Relaxed structures from a DFT study of the solute Sn on the (110) surface of Mo (Im-3m); unreconstructed, with the step along [1-11], on the vicinal (5 4 -1) surface with terraces 11.5 Å wide, one Sn per 8.1 Å of step

They can include metastable forms, forms that only their symmetry keeps from distorting, and reference structures, such as a clean host or a free molecule. Many lattices were held, and may come from another functional.

A slab (68 Mo and 1 Sn atoms), relaxed in PBEsol with the first 33 atoms held:
69
Lattice="8.1268 0 0 0 11.7039 0 0 0 24.6" pbc="T T F"
Mo 0.903 7.524 5.491
Mo 3.612 7.524 5.491
Mo 6.321 7.524 5.491
Mo 1.806 10.032 5.973
Mo 4.515 10.032 5.973
Mo 7.224 10.032 5.973
Mo 0 0.836 6.456
Mo 2.709 0.836 6.456
Mo 5.418 0.836 6.456
Mo 0.903 3.344 6.939
Mo 3.612 3.344 6.939
Mo 6.321 3.344 6.939
Mo 1.806 5.852 7.421
Mo 4.515 5.852 7.421
Mo 7.224 5.852 7.421
Mo 0 8.36 7.904
Mo 2.709 8.36 7.904
Mo 5.418 8.36 7.904
Mo 0.903 10.868 8.387
Mo 3.612 10.868 8.387
Mo 6.321 10.868 8.387
Mo 1.806 1.672 8.869
Mo 4.515 1.672 8.869
Mo 7.224 1.672 8.869
Mo 0 4.18 9.352
Mo 2.709 4.18 9.352
Mo 5.418 4.18 9.352
Mo 0.903 6.688 9.835
Mo 3.612 6.688 9.835
Mo 6.321 6.688 9.835
Mo 1.806 9.196 10.317
Mo 4.515 9.196 10.317
Mo 7.224 9.196 10.317
Mo 0.002 0.004 10.787
Mo 2.708 0.009 10.79
Mo 5.416 0.002 10.785
Mo 0.89 2.527 11.258
Mo 3.591 2.52 11.26
Mo 6.309 2.515 11.263
Mo 4.483 5.049 11.784
Mo 7.19 5.044 11.784
Mo 1.772 5.053 11.782
Mo 2.666 7.55 12.276
Mo 5.371 7.54 12.259
Mo 8.081 7.541 12.27
Mo 0.897 10.042 12.721
Mo 3.601 10.04 12.716
Mo 6.328 10.046 12.745
Mo 1.791 0.834 13.213
Mo 4.513 0.839 13.193
Mo 7.22 0.838 13.196
Mo 5.392 3.339 13.68
Mo 2.689 3.374 13.682
Mo 8.109 3.363 13.681
Mo 0.899 5.884 14.213
Mo 3.604 5.896 14.214
Mo 6.321 5.86 14.206
Mo 7.187 8.32 14.549
Mo 1.803 8.41 14.594
Mo 4.501 8.378 14.568
Mo 5.339 10.86 15.038
Mo 2.759 10.948 15.05
Mo 6.356 1.616 15.509
Mo 0.995 1.747 15.502
Mo 3.656 1.675 15.52
Sn 8.114 10.791 15.613
Mo 1.802 4.145 15.94
Mo 4.535 4.077 15.901
Mo 7.244 4.084 15.907

A slab (68 Mo and 1 Sn atoms), relaxed in PBEsol with the first 33 atoms held:
69
Lattice="8.1268 0 0 0 11.7039 0 0 0 24.6" pbc="T T F"
Mo 0.903 7.524 5.491
Mo 3.612 7.524 5.491
Mo 6.321 7.524 5.491
Mo 1.806 10.032 5.973
Mo 4.515 10.032 5.973
Mo 7.224 10.032 5.973
Mo 0 0.836 6.456
Mo 2.709 0.836 6.456
Mo 5.418 0.836 6.456
Mo 0.903 3.344 6.939
Mo 3.612 3.344 6.939
Mo 6.321 3.344 6.939
Mo 1.806 5.852 7.421
Mo 4.515 5.852 7.421
Mo 7.224 5.852 7.421
Mo 0 8.36 7.904
Mo 2.709 8.36 7.904
Mo 5.418 8.36 7.904
Mo 0.903 10.868 8.387
Mo 3.612 10.868 8.387
Mo 6.321 10.868 8.387
Mo 1.806 1.672 8.869
Mo 4.515 1.672 8.869
Mo 7.224 1.672 8.869
Mo 0 4.18 9.352
Mo 2.709 4.18 9.352
Mo 5.418 4.18 9.352
Mo 0.903 6.688 9.835
Mo 3.612 6.688 9.835
Mo 6.321 6.688 9.835
Mo 1.806 9.196 10.317
Mo 4.515 9.196 10.317
Mo 7.224 9.196 10.317
Mo 0.002 0.01 10.792
Mo 2.711 0.008 10.781
Mo 5.426 0.009 10.787
Mo 0.885 2.532 11.257
Mo 3.596 2.525 11.26
Mo 6.302 2.532 11.259
Mo 4.465 5.042 11.783
Mo 1.764 5.05 11.791
Mo 7.192 5.05 11.795
Mo 2.669 7.532 12.278
Mo 5.375 7.535 12.267
Mo 8.093 7.537 12.267
Mo 6.319 10.027 12.715
Mo 0.908 10.059 12.717
Mo 3.622 10.05 12.703
Mo 1.815 0.842 13.201
Mo 4.524 0.837 13.193
Mo 7.228 0.854 13.204
Mo 2.672 3.354 13.683
Mo 5.382 3.35 13.681
Mo 8.097 3.364 13.698
Mo 3.585 5.867 14.239
Mo 6.186 5.86 14.203
Mo 4.541 8.407 14.591
Mo 7.216 8.409 14.568
Mo 1.911 8.554 14.571
Sn 0.782 6.076 14.768
Mo 5.419 10.872 15.033
Mo 8.117 10.903 15.043
Mo 2.717 10.913 15.076
Mo 0.957 1.626 15.535
Mo 3.662 1.634 15.516
Mo 6.363 1.652 15.53
Mo 7.179 4.046 15.915
Mo 1.904 3.906 16.004
Mo 4.521 4.027 15.956

A slab (68 Mo and 1 Sn atoms), relaxed in PBEsol with the first 33 atoms held:
69
Lattice="8.1268 0 0 0 11.7039 0 0 0 24.6" pbc="T T F"
Mo 0.903 7.524 5.491
Mo 3.612 7.524 5.491
Mo 6.321 7.524 5.491
Mo 1.806 10.032 5.973
Mo 4.515 10.032 5.973
Mo 7.224 10.032 5.973
Mo 0 0.836 6.456
Mo 2.709 0.836 6.456
Mo 5.418 0.836 6.456
Mo 0.903 3.344 6.939
Mo 3.612 3.344 6.939
Mo 6.321 3.344 6.939
Mo 1.806 5.852 7.421
Mo 4.515 5.852 7.421
Mo 7.224 5.852 7.421
Mo 0 8.36 7.904
Mo 2.709 8.36 7.904
Mo 5.418 8.36 7.904
Mo 0.903 10.868 8.387
Mo 3.612 10.868 8.387
Mo 6.321 10.868 8.387
Mo 1.806 1.672 8.869
Mo 4.515 1.672 8.869
Mo 7.224 1.672 8.869
Mo 0 4.18 9.352
Mo 2.709 4.18 9.352
Mo 5.418 4.18 9.352
Mo 0.903 6.688 9.835
Mo 3.612 6.688 9.835
Mo 6.321 6.688 9.835
Mo 1.806 9.196 10.317
Mo 4.515 9.196 10.317
Mo 7.224 9.196 10.317
Mo 2.706 0.007 10.798
Mo 5.408 0.009 10.793
Mo 8.125 0.002 10.792
Mo 0.881 2.522 11.261
Mo 3.583 2.529 11.272
Mo 6.299 2.528 11.269
Mo 1.767 5.048 11.785
Mo 7.187 5.047 11.775
Mo 4.476 5.051 11.788
Mo 2.673 7.536 12.272
Mo 5.37 7.538 12.272
Mo 8.093 7.545 12.262
Mo 0.889 10.032 12.728
Mo 3.601 10.04 12.731
Mo 6.31 10.036 12.734
Mo 1.792 0.833 13.213
Mo 4.504 0.842 13.213
Mo 7.214 0.829 13.202
Mo 2.698 3.342 13.662
Mo 5.399 3.352 13.67
Mo 8.124 3.362 13.7
Mo 3.585 5.848 14.244
Mo 0.862 5.896 14.188
Mo 6.311 5.882 14.197
Mo 1.81 8.378 14.573
Mo 4.529 8.381 14.567
Mo 7.232 8.374 14.581
Mo 2.705 10.892 15.029
Mo 5.405 10.9 15.06
Mo 8.117 10.878 15.06
Mo 0.866 1.61 15.489
Mo 3.604 1.715 15.527
Mo 6.326 1.659 15.493
Mo 4.623 4.107 15.893
Mo 7.234 4.084 15.88
Sn 1.891 4.237 16.349

A slab (69 Mo and 1 Sn atoms), relaxed in PBEsol with the first 33 atoms held:
70
Lattice="8.1268 0 0 0 11.7039 0 0 0 24.6" pbc="T T F"
Mo 0.903 7.524 5.491
Mo 3.612 7.524 5.491
Mo 6.321 7.524 5.491
Mo 1.806 10.032 5.973
Mo 4.515 10.032 5.973
Mo 7.224 10.032 5.973
Mo 0 0.836 6.456
Mo 2.709 0.836 6.456
Mo 5.418 0.836 6.456
Mo 0.903 3.344 6.939
Mo 3.612 3.344 6.939
Mo 6.321 3.344 6.939
Mo 1.806 5.852 7.421
Mo 4.515 5.852 7.421
Mo 7.224 5.852 7.421
Mo 0 8.36 7.904
Mo 2.709 8.36 7.904
Mo 5.418 8.36 7.904
Mo 0.903 10.868 8.387
Mo 3.612 10.868 8.387
Mo 6.321 10.868 8.387
Mo 1.806 1.672 8.869
Mo 4.515 1.672 8.869
Mo 7.224 1.672 8.869
Mo 0 4.18 9.352
Mo 2.709 4.18 9.352
Mo 5.418 4.18 9.352
Mo 0.903 6.688 9.835
Mo 3.612 6.688 9.835
Mo 6.321 6.688 9.835
Mo 1.806 9.196 10.317
Mo 4.515 9.196 10.317
Mo 7.224 9.196 10.317
Mo 2.706 0.004 10.798
Mo 5.413 0.004 10.799
Mo 8.122 0.003 10.8
Mo 0.885 2.527 11.266
Mo 3.589 2.526 11.268
Mo 6.301 2.525 11.268
Mo 1.768 5.047 11.787
Mo 4.486 5.041 11.767
Mo 7.196 5.053 11.795
Mo 5.383 7.549 12.269
Mo 2.672 7.552 12.264
Mo 8.096 7.556 12.274
Mo 3.596 10.036 12.742
Mo 6.298 10.029 12.744
Mo 0.881 10.053 12.721
Mo 1.803 0.834 13.218
Mo 4.512 0.843 13.217
Mo 7.217 0.839 13.215
Mo 2.677 3.346 13.69
Mo 8.097 3.347 13.696
Mo 5.396 3.357 13.687
Mo 3.653 5.847 14.124
Mo 6.347 5.88 14.208
Mo 0.904 5.89 14.258
Mo 1.809 8.406 14.614
Mo 4.518 8.356 14.641
Mo 7.218 8.369 14.585
Mo 8.119 10.9 15.046
Mo 2.713 10.892 15.062
Mo 5.396 10.894 15.05
Mo 0.901 1.645 15.527
Mo 3.629 1.707 15.517
Mo 6.322 1.693 15.527
Mo 1.778 4.091 15.935
Mo 7.207 4.11 15.936
Mo 4.524 4.187 15.944
Sn 2.727 6.677 16.635

A slab (69 Mo and 1 Sn atoms), relaxed in PBEsol with the first 33 atoms held:
70
Lattice="8.1268 0 0 0 11.7039 0 0 0 24.6" pbc="T T F"
Mo 0.903 7.524 5.491
Mo 3.612 7.524 5.491
Mo 6.321 7.524 5.491
Mo 1.806 10.032 5.973
Mo 4.515 10.032 5.973
Mo 7.224 10.032 5.973
Mo 0 0.836 6.456
Mo 2.709 0.836 6.456
Mo 5.418 0.836 6.456
Mo 0.903 3.344 6.939
Mo 3.612 3.344 6.939
Mo 6.321 3.344 6.939
Mo 1.806 5.852 7.421
Mo 4.515 5.852 7.421
Mo 7.224 5.852 7.421
Mo 0 8.36 7.904
Mo 2.709 8.36 7.904
Mo 5.418 8.36 7.904
Mo 0.903 10.868 8.387
Mo 3.612 10.868 8.387
Mo 6.321 10.868 8.387
Mo 1.806 1.672 8.869
Mo 4.515 1.672 8.869
Mo 7.224 1.672 8.869
Mo 0 4.18 9.352
Mo 2.709 4.18 9.352
Mo 5.418 4.18 9.352
Mo 0.903 6.688 9.835
Mo 3.612 6.688 9.835
Mo 6.321 6.688 9.835
Mo 1.806 9.196 10.317
Mo 4.515 9.196 10.317
Mo 7.224 9.196 10.317
Mo 0 0.001 10.798
Mo 2.708 0.003 10.799
Mo 5.414 0 10.794
Mo 0.884 2.525 11.261
Mo 3.589 2.526 11.26
Mo 6.299 2.521 11.263
Mo 1.768 5.049 11.787
Mo 4.481 5.047 11.789
Mo 7.185 5.049 11.786
Mo 2.678 7.54 12.259
Mo 5.389 7.549 12.278
Mo 8.09 7.543 12.273
Mo 0.893 10.036 12.731
Mo 3.598 10.034 12.736
Mo 6.303 10.04 12.733
Mo 1.797 0.847 13.215
Mo 4.501 0.829 13.218
Mo 7.209 0.844 13.201
Mo 2.674 3.356 13.69
Mo 5.379 3.354 13.691
Mo 8.088 3.355 13.694
Mo 0.901 5.869 14.209
Mo 3.615 5.878 14.212
Mo 6.327 5.878 14.225
Mo 1.849 8.331 14.58
Mo 4.538 8.383 14.582
Mo 7.252 8.378 14.63
Mo 2.68 10.883 15.116
Mo 5.384 10.885 15.066
Mo 8.069 10.94 15.064
Mo 0.935 1.678 15.527
Mo 3.619 1.667 15.52
Mo 6.338 1.668 15.506
Mo 1.8 4.116 15.911
Mo 4.523 4.11 15.912
Mo 7.214 4.104 15.926
Sn 0.906 9.267 16.983
